Relaxed structures: Fm-3m TiN(100) on Fm-3m Au(100)

5 cells of TiN(100) on 5 of Au(100), with [03-1] along [01-3]; the film is strained by −2.9% and −2.9% in the plane and +1.1% along its normal. The learned potential PET-MAD placed the film on the substrate, for up to three pairs of terminations. DFT then relaxed up to 6 Å on each side of the interface, with the rest of the substrate held and the rest of the film rigid, and the same atoms of each slab alone.

The interface (30 Au, 30 N and 30 Ti atoms), relaxed in r2SCAN+rVV10:
90
Lattice="2.9074 5.8147 0 -5.8147 2.9074 0 0 0 38.4" pbc="T T F"
Au -1.451 1.448 7.344
Au -4.358 4.355 7.344
Au -1.451 4.355 7.344
Au 1.456 4.355 7.344
Au -1.451 7.262 7.344
Au -2.906 2.9 9.381
Au 0.001 2.9 9.381
Au -2.906 5.807 9.381
Au 0.001 5.807 9.381
Au -2.906 8.715 9.381
Au -1.447 1.457 11.448
Au -4.354 4.364 11.448
Au -1.447 4.364 11.448
Au 1.46 4.364 11.448
Au -1.447 7.271 11.448
Au -0.001 0.013 13.502
Au -2.897 2.908 13.489
Au 0.014 2.913 13.514
Au -2.898 5.824 13.507
Au 0 5.815 13.515
Au -4.347 4.351 15.549
Au -1.445 7.288 15.549
Au -1.448 1.47 15.556
Au -1.466 4.368 15.561
Au 1.466 4.366 15.556
Au 0.007 2.9 17.596
Au -2.908 5.829 17.646
Au 0.002 5.842 17.582
Au -2.894 8.714 17.64
Au -2.909 2.938 17.672
Ti 1.761 4.14 20.178
Ti -2.315 4.735 20.247
Ti -0.56 2.403 20.273
N -2.596 2.691 20.279
Ti -4.637 2.98 20.269
N -0.279 4.436 20.314
N -4.346 5.007 20.333
N 2.044 6.185 20.308
Ti 0.018 6.469 20.28
N -2.009 6.772 20.331
N 1.76 4.146 22.337
N -0.567 2.401 22.368
Ti -2.602 2.695 22.434
N -4.635 2.983 22.364
Ti -0.27 4.437 22.415
N -2.31 4.726 22.355
Ti -4.345 5.024 22.41
Ti 2.053 6.175 22.42
N 0.016 6.473 22.372
Ti -2.025 6.76 22.412
Ti -0.563 2.402 24.511
Ti -4.637 2.983 24.511
Ti 1.76 4.144 24.518
Ti -2.31 4.73 24.512
Ti 0.015 6.47 24.512
N -2.6 2.692 24.562
N -0.275 4.436 24.563
N -4.344 5.018 24.564
N 2.05 6.181 24.563
N -2.019 6.764 24.564
N -0.564 2.402 26.662
Ti -2.6 2.693 26.694
N -4.634 2.983 26.662
N 1.762 4.146 26.662
Ti -0.274 4.438 26.694
N -2.308 4.728 26.662
Ti -4.344 5.019 26.694
Ti 2.052 6.182 26.694
N 0.018 6.472 26.662
Ti -2.019 6.764 26.694
Ti -0.568 2.4 28.789
N -2.602 2.691 28.812
Ti -4.638 2.981 28.789
Ti 1.758 4.144 28.789
N -0.276 4.435 28.812
Ti -2.313 4.726 28.789
N -4.346 5.016 28.812
N 2.05 6.179 28.812
Ti 0.013 6.47 28.789
N -2.02 6.761 28.812
Ti -2.601 2.691 30.82
Ti -0.275 4.435 30.82
Ti -4.345 5.016 30.82
Ti 2.051 6.179 30.82
Ti -2.02 6.761 30.82
N -0.565 2.402 31.037
N -4.636 2.983 31.037
N 1.761 4.146 31.037
N -2.31 4.728 31.037
N 0.016 6.472 31.037

The strained slab of Fm-3m TiN(100) alone (30 N and 30 Ti atoms), relaxed in r2SCAN+rVV10:
60
Lattice="2.9074 5.8147 0 -5.8147 2.9074 0 0 0 24" pbc="T T F"
N -2.6 2.695 6.589
N -0.274 4.439 6.589
N -4.344 5.021 6.589
N 2.052 6.184 6.589
N -2.018 6.765 6.589
Ti -0.565 2.404 6.79
Ti -4.635 2.986 6.79
Ti 1.761 4.149 6.79
Ti -2.309 4.73 6.79
Ti 0.017 6.474 6.79
N -0.565 2.404 8.776
Ti -2.6 2.695 8.828
N -4.635 2.986 8.776
N 1.761 4.149 8.776
Ti -0.274 4.439 8.828
N -2.309 4.73 8.776
Ti -4.344 5.021 8.828
Ti 2.052 6.184 8.828
N 0.017 6.474 8.776
Ti -2.018 6.765 8.828
Ti -0.565 2.404 10.878
Ti -4.635 2.985 10.877
Ti 1.761 4.148 10.877
Ti -2.309 4.73 10.877
Ti 0.017 6.474 10.877
N -2.6 2.695 10.959
N -0.274 4.439 10.959
N -4.345 5.021 10.959
N 2.052 6.184 10.959
N -2.019 6.765 10.959
N -0.564 2.404 13.054
Ti -2.6 2.695 13.086
N -4.634 2.985 13.054
N 1.762 4.148 13.054
Ti -0.274 4.44 13.086
N -2.308 4.73 13.054
Ti -4.345 5.021 13.086
Ti 2.052 6.184 13.086
N 0.018 6.474 13.054
Ti -2.019 6.766 13.086
Ti -0.568 2.402 15.181
N -2.602 2.692 15.204
Ti -4.638 2.983 15.181
Ti 1.758 4.146 15.181
N -0.276 4.437 15.204
Ti -2.313 4.727 15.181
N -4.346 5.018 15.204
N 2.05 6.181 15.204
Ti 0.013 6.472 15.181
N -2.02 6.763 15.204
Ti -2.601 2.692 17.212
Ti -0.275 4.437 17.212
Ti -4.346 5.018 17.212
Ti 2.05 6.181 17.212
Ti -2.02 6.763 17.212
N -0.565 2.404 17.428
N -4.636 2.985 17.428
N 1.761 4.148 17.428
N -2.31 4.729 17.428
N 0.016 6.474 17.428
